Relaxed surfaces of OsTeS (P213)

Miller indices refer to the conventional cell with roughly a = 6.1 Å. A slab's termination, or an adsorbate's site, needn't be the most stable one. Unless it was free, the lattice is the bulk crystal's, which may come from another functional.

A (100) slab (8 Os, 8 S and 8 Te atoms), relaxed in r2SCAN+rVV10:
24
Lattice="6.0382 0 0 0 6.0382 0 0 0 24.9398" pbc="T T F"
Te 2.179 2.237 7.11
S 0.688 5.263 7.346
Os 5.937 3.182 7.979
Os 2.801 5.987 8.169
Te 5.222 0.777 8.641
S 3.698 3.768 8.62
S 2.285 0.721 10.222
Te 0.751 3.757 10.24
Os 3.097 2.901 10.856
Os 0.077 0.082 11.034
S 5.315 2.288 11.682
Te 3.762 5.269 11.716
Te 2.276 2.25 13.224
S 0.723 5.307 13.257
Os 5.961 3.101 13.905
Os 2.941 5.92 14.084
Te 5.287 0.738 14.7
S 3.753 3.74 14.718
S 2.34 0.749 16.32
Te 0.816 3.796 16.299
Os 3.237 2.968 16.771
Os 0.101 0.162 16.961
S 5.35 2.244 17.594
Te 3.859 5.256 17.829

A (110) slab (12 Os, 12 S and 12 Te atoms), relaxed in r2SCAN+rVV10:
36
Lattice="6.0382 0 0 0 8.5392 0 0 0 27.3055" pbc="T T F"
S 3.274 0.015 7.423
Te 0.645 7.458 8.187
Os 3.203 6.525 8.318
S 5.231 5.393 8.399
Os 2.913 1.889 8.513
Te 5.472 2.145 9.115
Te 2.254 4.283 9.322
Os 5.952 4.419 10.442
S 2.362 1.036 10.505
Te 3.823 7.491 10.53
Os 0.157 8.533 10.543
S 3.766 4.261 11.462
S 0.743 6.408 11.56
S 5.365 1.134 12.544
Os 3.14 2.141 12.459
Te 0.779 3.203 12.564
Os 2.959 6.263 12.599
Te 5.323 6.405 13.642
Te 2.304 0 13.664
Os 5.979 0.141 14.706
Te 3.798 3.201 14.742
Os 0.121 4.264 14.846
S 2.346 5.271 14.762
S 3.762 8.536 15.746
S 0.747 2.144 15.843
S 5.381 5.369 16.8
Os 3.176 6.41 16.762
Te 0.804 7.453 16.776
Os 2.933 1.986 16.863
Te 5.273 2.122 17.984
Te 2.453 4.259 18.191
Os 5.932 4.515 18.793
S 2.212 1.012 18.906
Os 0.184 8.418 18.987
Te 3.664 7.486 19.118
S 0.255 6.389 19.883

A (111) slab (12 Os, 12 S and 12 Te atoms), relaxed in r2SCAN+rVV10 with the first 12 atoms held:
36
Lattice="8.5392 0 0 4.2696 7.3952 0 0 0 23.9927" pbc="T T F"
Te 6.404 0.006 10.676
Te 1.072 1.846 10.676
Te 5.332 5.544 10.676
S 8.539 4.93 11.478
Os 6.53 3.625 11.934
Os 10.674 3.843 11.934
Os 8.414 7.323 11.934
Os 0 0 12.139
Te 4.27 2.465 12.427
S 7.53 1.882 13.317
S 11.683 5.58 13.317
S 6.404 7.328 13.317
Te 4.668 0.197 7.215
Te 2.107 3.254 7.215
Te 6.034 3.944 7.215
S 0 0 8.047
Os 8.293 2.415 8.504
Os 10.841 5.975 8.504
Os 6.484 6.401 8.504
Os 4.27 2.465 8.676
Te 8.539 4.93 8.989
S 3.128 0.705 9.829
S 6.365 2.356 9.829
S 3.316 4.334 9.829
Te 9.643 3.042 14.154
Te 6.352 4.918 14.154
Te 9.623 6.831 14.154
S 4.27 2.465 14.974
Os 2.337 1.022 15.295
Os 6.486 1.513 15.295
Os 3.987 4.86 15.295
Os 8.539 4.93 15.692
Te 0 0 16.155
S 7.397 3.137 16.568
S 10.664 4.837 16.568
S 7.557 6.817 16.568

A (221) slab (24 Os, 24 S and 24 Te atoms), relaxed in r2SCAN+rVV10 with the first 28 atoms held:
72
Lattice="8.5392 0 0 4.2696 12.8089 0 0 0 27.5726" pbc="T T F"
S 7.53 5.02 11.801
Te 6.404 8.188 11.784
Os 6.53 12.013 12.009
Os 10.674 12.223 11.95
S 2.135 3.144 12.332
Te 9.602 6.401 12.289
S 7.414 1.462 12.807
Te 4.27 11.031 12.8
Os 4.144 8.455 13.016
S 4.27 6.029 13.228
Os 8.539 8.581 13.193
Te 5.342 2.843 13.296
Te 2.135 1.072 13.797
S 7.53 10.713 13.814
Os 2.26 4.897 14.022
Os 6.404 5.107 13.963
S 10.674 8.837 14.344
Te 9.602 12.094 14.302
Te 8.539 3.915 14.812
S 7.414 7.155 14.82
Os 8.414 1.339 15.028
Os 4.27 1.465 15.206
S 4.27 11.722 15.241
Te 5.342 8.536 15.308
S 3.261 3.597 15.827
Te 10.674 6.765 15.809
Os 10.8 10.59 16.035
Os 6.404 10.8 15.975
S 8.566 0.904 7.172
Te 6.137 10.854 7.459
Te 10.645 10.297 7.643
Os 6.703 0.217 8.103
Os 2.045 0.753 8.052
Te 4.657 7.431 8.398
S 3.046 2.746 8.802
Te 8.552 12.5 8.802
Os 8.282 9.922 9.042
Te 9.592 4.333 9.132
Os 4.284 9.981 9.228
S 8.522 7.561 9.296
Te 6.401 2.616 9.5
S 11.863 12.074 9.898
Os 10.711 6.639 9.959
Os 6.585 6.361 10.069
Te 1.054 0.73 10.34
S 6.366 10.23 10.381
Te 4.27 5.303 10.755
S 3.124 8.632 10.806
Os 4.119 2.74 10.989
Os 8.528 2.938 11.152
S 4.28 0.361 11.254
Te 9.583 9.991 11.282
Te 5.366 4.918 16.296
S 6.393 1.708 16.357
S 3.167 0.049 16.769
Os 8.233 6.992 16.972
Te 8.56 9.681 17.118
Te 1.111 1.485 17.258
S 8.549 4.604 17.271
Os 4.306 7.078 17.255
S 3.28 9.239 17.812
Os 2.24 3.818 17.853
Te 10.687 12.367 17.88
Os 6.587 3.32 17.955
S 6.4 7.29 18.188
Te 5.323 10.526 18.385
S 3.119 5.705 18.655
Os 8.302 12.734 18.815
Te 4.288 2.51 19.056
Os 0.114 0.212 19.158
S 7.525 2.082 19.639
S 2.158 0.01 20.011
